Relaxed structures from a DFT study of the N vacancy at the threading mixed (a+c) dislocation in AlN (P63mc)

They can include metastable forms and reference structures, such as a clean host or a free molecule. Learned potentials proposed many of the starting structures, and made any amorphous part.

The defect in the dipole's cell (Al336N335, net moment 1 μB), relaxed in r2SCAN:
671
Lattice="18.421 -18.8895 1.8583 18.7425 18.8895 -2.6399 0 0 9.9566" pbc="T T T"
N 22.889 11.657 -1.542
N 16.699 11.76 -1.469
Al 27.479 7.233 -1.405
N 19.826 11.704 -1.42
Al 25.931 9.854 -1.267
N 21.567 14.378 -1.267
N 15.366 14.522 -1.295
Al 13.482 9.961 -1.183
N 18.494 14.427 -1.218
Al 24.429 7.205 -1.079
Al 26.067 4.57 -1.042
Al 15.103 7.215 -1.014
Al 22.869 9.872 -0.998
Al 24.458 12.521 -1.015
Al 18.251 7.222 -0.891
Al 21.361 7.204 -0.913
Al 16.643 9.932 -0.949
Al 19.779 9.899 -0.891
Al 15.127 12.66 -0.931
N 20.407 17.102 -0.947
N 17.332 17.172 -0.902
Al 27.907 2.006 -0.762
Al 16.83 4.522 -0.807
Al 19.953 4.522 -0.775
Al 23.033 4.517 -0.845
Al 18.297 12.605 -0.78
Al 21.404 12.571 -0.814
Al 24.85 1.843 -0.678
Al 34.532 1.03 -0.575
Al 31.415 1.222 -0.614
Al 18.678 1.822 -0.586
Al 21.767 1.818 -0.609
Al 20.09 15.288 -0.551
Al 29.592 -0.537 -0.487
Al 17.014 15.35 -0.538
Al 26.655 -0.818 -0.401
N 31.868 4.678 -0.288
Al 18.933 18.021 -0.232
Al 9.444 0.453 -0.073
Al 33.408 3.711 -0.062
Al 28.621 -3.484 0.006
N 7.094 4.41 -0.018
Al 6.559 0.778 0.06
Al 3.508 0.871 0.079
Al 13.175 -3.683 0.234
N 28.971 4.645 0.334
N 8.828 7.09 0.284
Al 30.326 -6.105 0.42
Al 5.432 3.538 0.393
N 10.393 9.897 0.411
N 10.374 4.268 0.47
N 27.43 7.25 0.475
N 8.717 -4.67 0.635
Al 8.622 3.433 0.598
N 11.962 7.116 0.632
N 25.89 9.881 0.618
Al 11.762 -6.375 0.711
Al 30.542 3.895 0.744
Al 7.19 6.204 0.692
N 13.512 9.955 0.736
N 7.167 -7.278 0.794
N 26.052 4.552 0.839
N 24.409 7.208 0.808
Al 29.008 6.403 0.893
N 15.121 7.202 0.9
N 22.845 9.889 0.894
N 24.407 12.561 0.872
Al 10.249 -9.023 0.98
Al 10.271 -3.877 1.002
N 32.717 -1.495 1.05
N 13.676 4.414 0.953
N 23.043 4.506 1.049
Al 10.36 6.124 1.026
N 18.263 7.217 1.013
N 21.36 7.203 0.983
Al 27.464 9.006 1.044
N 16.656 9.939 0.961
N 19.772 9.91 1.009
N 15.15 12.688 0.98
N 27.953 1.942 1.123
N 16.851 4.502 1.102
N 19.971 4.509 1.126
N 18.28 12.628 1.123
N 21.368 12.599 1.082
Al 8.74 -6.418 1.206
N 5.823 -4.578 1.172
Al 32.428 -3.305 1.231
N 24.877 1.817 1.223
Al 11.929 8.975 1.164
N 34.528 1.06 1.33
N 31.444 1.363 1.281
N 12.501 1.612 1.323
N 15.605 1.766 1.307
N 18.7 1.804 1.317
N 21.79 1.802 1.292
Al 25.976 6.341 1.311
Al 13.498 11.798 1.317
N 20.022 15.325 1.348
N 29.581 -0.552 1.386
Al 27.618 3.732 1.394
Al 13.552 6.263 1.403
Al 15.064 9.034 1.445
Al 24.402 8.983 1.373
N 16.917 15.366 1.355
N 7.797 -1.972 1.502
N 20.517 -0.907 1.522
N 23.599 -0.902 1.503
N 26.67 -0.848 1.493
Al 12.159 3.442 1.532
Al 22.922 6.304 1.544
Al 22.905 11.652 1.546
N 4.734 -1.837 1.616
N 11.318 -1.334 1.631
N 14.349 -0.994 1.631
N 17.433 -0.917 1.562
Al 24.612 3.626 1.64
Al 16.706 6.322 1.589
Al 19.831 6.316 1.631
Al 18.21 9.021 1.58
Al 21.324 8.991 1.555
Al 16.678 11.737 1.604
N 22.324 -14.389 1.718
N 19.21 -14.333 1.744
Al 7.385 -3.752 1.733
N 19.232 -3.613 1.745
N 22.326 -3.618 1.716
Al 34.327 -0.753 1.726
Al 15.319 3.587 1.709
Al 21.545 3.611 1.748
Al 19.822 11.69 1.659
N 18.866 18.057 1.663
N 25.452 -3.595 1.765
N 9.415 0.484 1.79
Al 18.446 3.617 1.769
N 33.383 3.787 1.808
Al 21.546 14.356 1.816
Al 15.256 14.459 1.755
N 16.149 -14.27 1.91
N 20.926 -11.687 1.875
N 24.072 -11.741 1.923
N 22.537 -9.023 1.923
N 20.926 -6.318 1.865
N 24.047 -6.326 1.889
N 16.166 -3.633 1.86
N 28.658 -3.501 1.921
Al 31.329 -0.502 1.856
N 6.565 0.817 1.95
Al 23.373 0.915 1.929
Al 26.481 0.983 1.875
Al 29.591 1.382 1.94
Al 18.451 14.394 1.856
Al 18.862 -17.965 1.981
N 17.829 -11.645 1.982
N 19.42 -8.993 1.957
N 25.681 -9.037 2.03
N 17.833 -6.308 1.958
N 27.194 -6.276 2.04
Al 4.4 -3.645 1.992
Al 14.127 0.836 2.004
N 3.521 0.897 1.977
Al 17.195 0.9 1.984
Al 20.28 0.907 1.966
N 16.334 -8.98 2.134
N 13.148 -3.76 2.1
Al 33.043 2.009 2.081
Al 20.375 17.075 2.128
Al 20.735 -15.292 2.23
N 14.771 -6.342 2.185
Al 19.011 -1.801 2.2
Al 22.094 -1.801 2.169
Al 25.187 -1.769 2.173
Al 28.294 -1.658 2.173
Al 11.175 0.522 2.174
Al 17.303 17.124 2.174
Al 17.67 -15.243 2.324
N 14.762 -11.608 2.258
N 30.39 -6.15 2.347
Al 15.943 -1.823 2.278
Al 9.487 -1.485 2.334
Al 6.35 -1.018 2.286
N 5.452 3.57 2.3
Al 22.469 -12.617 2.425
Al 17.732 -4.505 2.448
Al 20.8 -4.508 2.364
Al 23.913 -4.502 2.374
Al 12.898 -1.969 2.394
Al 3.257 -0.922 2.354
Al 19.37 -12.576 2.461
Al 20.974 -9.902 2.508
Al 24.094 -9.934 2.541
N 13.26 -8.975 2.453
Al 19.395 -7.2 2.519
Al 22.493 -7.214 2.479
Al 27.083 -4.429 2.485
N 8.637 3.437 2.49
N 30.411 3.709 2.51
Al 17.893 -9.878 2.623
Al 25.629 -7.204 2.566
N 11.71 -6.345 2.59
N 7.213 6.216 2.6
Al 16.313 -12.533 2.657
N 11.72 -11.6 2.675
Al 27.235 -9.956 2.72
Al 16.337 -7.203 2.693
Al 14.713 -4.552 2.652
Al 8.197 1.594 2.65
Al 5.118 1.743 2.665
Al 2.041 1.806 2.683
Al 28.783 -7.134 2.785
N 10.143 -3.663 2.772
Al 31.954 4.609 2.829
N 28.951 6.361 2.774
Al 14.833 -9.854 2.886
N 10.199 -8.998 2.861
N 10.415 6.121 2.949
N 27.417 8.979 2.928
Al 13.291 -7.21 3.013
Al 30.331 -4.333 2.97
N 32.161 -3.441 3.043
Al 7.097 4.372 3.045
Al 13.291 -12.48 3.05
N 8.683 -6.364 3.084
Al 11.701 -4.556 3.104
N 11.967 8.957 3.082
N 25.924 6.306 3.199
N 13.533 11.804 3.235
Al 11.782 -9.855 3.271
N 27.522 3.657 3.262
N 13.582 6.245 3.313
Al 8.796 7.076 3.345
N 24.365 8.966 3.263
N 12.141 3.45 3.424
N 22.882 6.281 3.439
N 15.086 9.031 3.356
N 22.888 11.658 3.436
Al 10.258 -7.25 3.453
N 24.549 3.587 3.533
Al 29.079 4.617 3.45
N 16.704 6.308 3.495
N 19.807 6.3 3.532
N 18.208 9.025 3.485
N 21.305 8.987 3.452
Al 10.352 9.882 3.475
N 16.689 11.767 3.518
N 7.282 -3.666 3.599
N 34.228 -0.77 3.605
N 15.298 3.565 3.615
N 21.498 3.581 3.647
Al 10.415 4.295 3.554
Al 27.478 7.234 3.574
N 19.823 11.705 3.56
N 31.313 -0.567 3.725
N 18.413 3.592 3.673
Al 11.943 7.127 3.693
Al 25.93 9.854 3.711
N 21.562 14.379 3.71
N 15.32 14.548 3.676
Al 8.835 -4.628 3.754
N 23.323 0.878 3.831
N 26.431 0.943 3.779
N 29.551 1.301 3.833
Al 13.484 9.959 3.797
N 18.482 14.429 3.757
N 18.868 -17.939 3.882
Al 7.214 -7.26 3.892
N 4.326 -3.598 3.883
N 14.1 0.801 3.9
N 17.159 0.867 3.883
N 20.235 0.875 3.867
Al 26.065 4.571 3.937
Al 24.428 7.206 3.899
N 11.155 0.552 4.049
N 33.022 2.043 3.961
Al 13.652 4.457 4.014
Al 15.103 7.215 3.965
Al 16.639 9.937 4.031
Al 22.868 9.872 3.98
Al 24.457 12.521 3.963
N 20.402 17.103 4.028
N 20.748 -15.267 4.132
N 18.968 -1.835 4.099
N 22.05 -1.833 4.07
N 25.143 -1.804 4.075
N 28.237 -1.706 4.072
Al 32.635 -1.71 4.105
Al 23.032 4.518 4.134
Al 18.25 7.224 4.087
Al 21.36 7.204 4.066
Al 19.777 9.9 4.087
Al 15.116 12.688 4.054
N 17.329 17.168 4.072
N 17.67 -15.215 4.218
N 15.9 -1.863 4.174
N 9.428 -1.381 4.235
N 6.288 -0.964 4.188
Al 27.898 2.011 4.219
Al 16.829 4.522 4.172
Al 19.952 4.522 4.203
Al 18.293 12.609 4.198
Al 21.402 12.572 4.164
N 22.477 -12.598 4.327
Al 5.834 -4.599 4.27
N 17.685 -4.535 4.341
N 20.762 -4.532 4.264
N 23.872 -4.528 4.278
N 12.878 -2.025 4.272
N 3.193 -0.876 4.253
Al 24.846 1.843 4.3
N 19.366 -12.559 4.357
N 20.964 -9.898 4.408
N 24.098 -9.935 4.447
N 19.366 -7.211 4.415
N 22.476 -7.226 4.381
N 27.006 -4.468 4.392
Al 34.496 0.989 4.391
Al 31.413 1.212 4.38
Al 12.502 1.679 4.393
Al 15.588 1.797 4.381
Al 18.677 1.822 4.392
Al 21.765 1.819 4.369
Al 16.988 15.348 4.423
Al 20.083 15.289 4.424
N 16.294 -12.511 4.543
N 17.869 -9.873 4.514
N 25.622 -7.226 4.476
N 14.65 -4.588 4.536
Al 29.569 -0.53 4.491
N 8.143 1.657 4.541
Al 17.393 -17.019 4.62
N 27.251 -9.98 4.635
N 16.292 -7.217 4.581
Al 7.743 -2.045 4.601
Al 17.417 -0.892 4.639
Al 20.494 -0.889 4.6
Al 23.573 -0.882 4.582
Al 26.643 -0.818 4.573
N 1.99 1.846 4.581
N 5.073 1.789 4.564
N 28.777 -7.202 4.698
Al 4.702 -1.868 4.694
Al 11.289 -1.213 4.726
Al 14.336 -0.951 4.707
N 31.871 4.678 4.694
Al 18.928 18.019 4.745
Al 19.248 -14.365 4.828
Al 22.345 -14.417 4.792
N 14.793 -9.862 4.772
N 30.084 -4.446 4.768
Al 19.216 -3.596 4.825
Al 22.297 -3.602 4.791
Al 25.398 -3.576 4.832
N 13.244 -12.502 4.928
N 13.232 -7.238 4.897
Al 20.917 -6.306 4.942
Al 16.165 -3.607 4.946
Al 9.443 0.453 4.906
Al 33.408 3.702 4.916
Al 16.209 -14.305 5.003
Al 24.067 -11.753 4.992
Al 20.941 -11.698 4.953
Al 19.432 -8.99 5.039
Al 22.532 -9.021 4.997
Al 17.839 -6.295 5.041
Al 24.026 -6.313 4.961
N 11.616 -4.636 4.972
Al 28.529 -3.501 4.998
Al 6.556 0.778 5.038
N 7.092 4.408 4.96
Al 17.865 -11.657 5.069
Al 25.659 -9.039 5.096
Al 27.16 -6.265 5.098
Al 3.501 0.869 5.057
N 11.734 -9.879 5.153
Al 16.362 -8.977 5.223
Al 13.174 -3.683 5.212
N 10.199 -7.282 5.333
Al 14.792 -6.321 5.28
N 28.966 4.648 5.312
N 8.825 7.083 5.263
Al 14.817 -11.628 5.352
Al 30.28 -6.181 5.415
Al 5.43 3.536 5.371
N 10.374 4.266 5.448
N 10.379 9.879 5.393
Al 13.304 -8.986 5.548
N 27.429 7.251 5.454
N 8.716 -4.669 5.614
Al 8.621 3.433 5.576
N 11.962 7.115 5.611
N 25.89 9.881 5.596
Al 11.761 -6.374 5.689
Al 30.537 3.901 5.717
Al 7.188 6.2 5.67
N 13.513 9.962 5.716
Al 11.779 -11.626 5.774
N 7.167 -7.278 5.773
N 26.052 4.551 5.818
N 24.409 7.208 5.786
N 13.676 4.415 5.931
Al 29.006 6.405 5.872
N 15.12 7.206 5.879
N 22.844 9.888 5.872
N 16.65 9.952 5.939
N 24.408 12.56 5.85
Al 10.249 -9.023 5.959
Al 10.271 -3.877 5.98
N 32.676 -1.618 6.044
N 23.042 4.506 6.027
Al 10.36 6.123 6.004
N 18.261 7.221 5.992
N 21.359 7.203 5.962
Al 27.463 9.007 6.023
N 19.772 9.911 5.987
N 15.134 12.749 5.974
N 27.95 1.94 6.105
N 16.851 4.503 6.08
N 19.97 4.511 6.104
Al 11.928 8.975 6.141
N 18.283 12.634 6.101
N 21.37 12.599 6.061
Al 8.739 -6.417 6.184
N 5.822 -4.577 6.151
N 24.873 1.818 6.201
N 34.514 1.046 6.288
N 31.449 1.33 6.273
N 12.501 1.612 6.301
N 15.604 1.766 6.285
N 18.699 1.804 6.295
N 21.788 1.802 6.27
Al 25.975 6.34 6.29
Al 13.482 11.812 6.295
N 20.043 15.328 6.324
N 16.984 15.394 6.329
Al 32.342 -3.415 6.433
N 29.561 -0.56 6.365
Al 27.618 3.731 6.376
Al 13.552 6.264 6.381
Al 15.062 9.039 6.424
Al 24.402 8.982 6.352
N 17.334 -16.992 6.512
N 7.796 -1.971 6.479
N 17.432 -0.916 6.54
N 20.514 -0.906 6.5
N 23.592 -0.901 6.482
N 26.655 -0.846 6.469
Al 12.159 3.442 6.51
Al 22.921 6.304 6.522
Al 21.323 8.991 6.533
Al 22.906 11.651 6.524
N 4.732 -1.836 6.594
N 11.317 -1.334 6.609
N 14.348 -0.994 6.609
Al 24.611 3.626 6.619
Al 16.706 6.324 6.567
Al 19.83 6.317 6.609
Al 18.207 9.027 6.558
Al 19.822 11.689 6.637
Al 16.673 11.755 6.579
N 18.897 18.068 6.642
N 22.32 -14.391 6.696
N 19.205 -14.338 6.723
Al 7.384 -3.752 6.711
N 19.228 -3.613 6.724
N 22.317 -3.618 6.695
N 25.424 -3.597 6.742
Al 34.302 -0.777 6.66
Al 15.318 3.587 6.687
Al 18.446 3.618 6.747
Al 21.544 3.611 6.726
N 20.923 -6.319 6.843
N 16.165 -3.633 6.838
Al 31.318 -0.553 6.807
N 9.415 0.484 6.768
N 33.384 3.776 6.787
Al 18.483 14.397 6.834
Al 21.557 14.355 6.794
Al 15.341 14.551 6.766
N 16.146 -14.273 6.888
N 20.924 -11.689 6.853
N 24.07 -11.744 6.901
N 19.419 -8.994 6.935
N 22.535 -9.025 6.901
N 17.831 -6.309 6.936
N 24.04 -6.327 6.868
N 28.545 -3.493 6.903
N 6.564 0.817 6.928
Al 20.279 0.907 6.945
Al 23.371 0.915 6.908
Al 26.477 0.984 6.853
Al 29.594 1.363 6.912
Al 18.848 -17.973 6.96
N 17.828 -11.646 6.96
N 25.676 -9.043 7.008
N 27.178 -6.282 7.014
Al 4.398 -3.645 6.969
Al 14.127 0.837 6.982
N 3.519 0.898 6.955
Al 17.195 0.901 6.962
N 16.334 -8.98 7.112
N 13.148 -3.76 7.079
Al 22.09 -1.801 7.148
Al 33.045 1.993 7.058
Al 17.344 17.146 7.148
Al 20.393 17.077 7.107
Al 20.731 -15.295 7.208
N 14.763 -11.608 7.236
N 14.771 -6.342 7.163
Al 19.01 -1.801 7.179
Al 25.178 -1.769 7.152
Al 28.268 -1.65 7.158
Al 11.175 0.523 7.152
Al 17.662 -15.253 7.301
N 30.326 -6.229 7.326
Al 20.795 -4.508 7.344
Al 15.942 -1.823 7.256
Al 9.487 -1.485 7.312
Al 6.349 -1.018 7.264
Al 3.255 -0.922 7.331
N 5.451 3.571 7.278
Al 19.368 -12.579 7.44
Al 22.467 -12.619 7.404
N 13.26 -8.975 7.432
Al 17.73 -4.506 7.426
Al 23.898 -4.504 7.354
Al 12.897 -1.969 7.372
Al 20.973 -9.904 7.487
Al 24.091 -9.938 7.519
Al 19.393 -7.201 7.498
Al 22.488 -7.217 7.457
Al 25.618 -7.211 7.541
Al 27.028 -4.44 7.475
N 8.636 3.438 7.468
N 30.414 3.703 7.483
Al 16.312 -12.536 7.635
Al 17.892 -9.879 7.601
N 11.71 -6.345 7.568
Al 14.713 -4.552 7.63
Al 8.196 1.595 7.629
Al 5.117 1.743 7.643
N 7.215 6.219 7.579
N 11.72 -11.6 7.654
Al 27.226 -9.966 7.702
Al 16.337 -7.203 7.671
Al 30.164 -4.369 7.714
Al 2.039 1.806 7.66
N 10.199 -8.999 7.84
Al 28.749 -7.167 7.779
N 10.143 -3.663 7.751
Al 31.957 4.604 7.802
N 28.953 6.359 7.752
Al 14.834 -9.854 7.864
N 10.415 6.123 7.927
N 27.418 8.979 7.906
Al 13.292 -12.48 8.029
Al 13.291 -7.21 7.991
Al 7.097 4.373 8.024
N 8.684 -6.364 8.063
Al 11.702 -4.556 8.082
N 11.968 8.961 8.057
Al 11.782 -9.855 8.249
N 27.527 3.655 8.243
N 25.925 6.305 8.177
N 24.365 8.965 8.241
N 13.539 11.807 8.21
N 13.581 6.247 8.292
Al 8.799 7.081 8.325
N 15.086 9.032 8.335
Al 10.258 -7.251 8.432
N 12.14 3.451 8.402
Al 29.085 4.615 8.429
N 22.883 6.28 8.417
N 21.306 8.986 8.43
N 24.551 3.586 8.511
Al 10.415 4.296 8.532
N 16.704 6.308 8.473
N 19.808 6.3 8.509
N 18.211 9.022 8.462
Al 10.364 9.9 8.458
N 7.285 -3.666 8.576
N 34.322 -0.687 8.552
N 15.298 3.565 8.594
N 21.499 3.58 8.625
Al 8.837 -4.628 8.731
N 31.335 -0.591 8.677
N 18.413 3.592 8.651
Al 11.943 7.13 8.671
N 20.237 0.874 8.846
N 23.326 0.878 8.81
N 26.436 0.942 8.757
N 29.561 1.287 8.806
N 18.865 -17.941 8.859
Al 7.215 -7.26 8.87
N 4.333 -3.598 8.86
N 14.1 0.801 8.878
N 17.16 0.867 8.861
N 33.034 2.043 8.943
N 22.055 -1.833 9.05
N 11.156 0.552 9.027
Al 13.652 4.458 8.992
N 20.747 -15.267 9.109
N 18.97 -1.835 9.078
N 25.154 -1.804 9.055
N 28.254 -1.697 9.056
Al 32.789 -1.513 9.143
N 17.667 -15.22 9.193
Al 5.839 -4.6 9.248
N 20.767 -4.531 9.243
N 15.902 -1.863 9.152
N 9.43 -1.381 9.213
N 6.293 -0.963 9.166
N 3.205 -0.874 9.231
N 19.365 -12.56 9.335
N 22.477 -12.597 9.306
N 17.687 -4.535 9.32
N 23.889 -4.525 9.261
N 12.879 -2.024 9.25
N 20.965 -9.897 9.386
N 24.1 -9.932 9.426
N 19.367 -7.21 9.393
N 22.479 -7.224 9.36
N 27.055 -4.46 9.388
Al 12.502 1.679 9.371
Al 15.588 1.797 9.359
N 16.294 -12.514 9.521
N 17.869 -9.873 9.493
N 25.63 -7.221 9.454
N 14.651 -4.588 9.514
N 8.146 1.658 9.519
N 5.077 1.79 9.542
Al 17.383 -17.028 9.588
N 27.256 -9.97 9.617
N 16.292 -7.217 9.56
N 30.268 -4.336 9.619
Al 7.746 -2.045 9.579
Al 17.418 -0.892 9.618
Al 20.497 -0.889 9.578
Al 23.58 -0.883 9.561
N 2 1.85 9.558
N 28.796 -7.164 9.696
Al 4.709 -1.868 9.672
Al 11.29 -1.213 9.704
Al 14.336 -0.951 9.685
Al 19.245 -14.368 9.805
Al 22.344 -14.416 9.771
N 14.793 -9.863 9.75
Al 19.219 -3.596 9.803
Al 22.306 -3.602 9.77
Al 25.424 -3.573 9.818
N 13.246 -12.504 9.906
Al 20.941 -11.699 9.932
N 13.233 -7.238 9.875
Al 20.919 -6.306 9.921
Al 24.03 -6.312 9.941
Al 16.166 -3.607 9.924
Al 16.209 -14.309 9.98
Al 24.068 -11.751 9.971
Al 17.864 -11.658 10.047
Al 19.432 -8.99 10.017
Al 22.533 -9.02 9.976
Al 17.839 -6.295 10.02
N 11.616 -4.636 9.951
N 11.735 -9.88 10.131
Al 25.661 -9.035 10.077
Al 27.166 -6.259 10.088
Al 16.363 -8.978 10.202
Al 14.818 -11.63 10.33
N 10.2 -7.282 10.311
Al 14.793 -6.321 10.258
Al 13.304 -8.986 10.526
Al 11.78 -11.627 10.752
N 17.355 -16.973 11.488
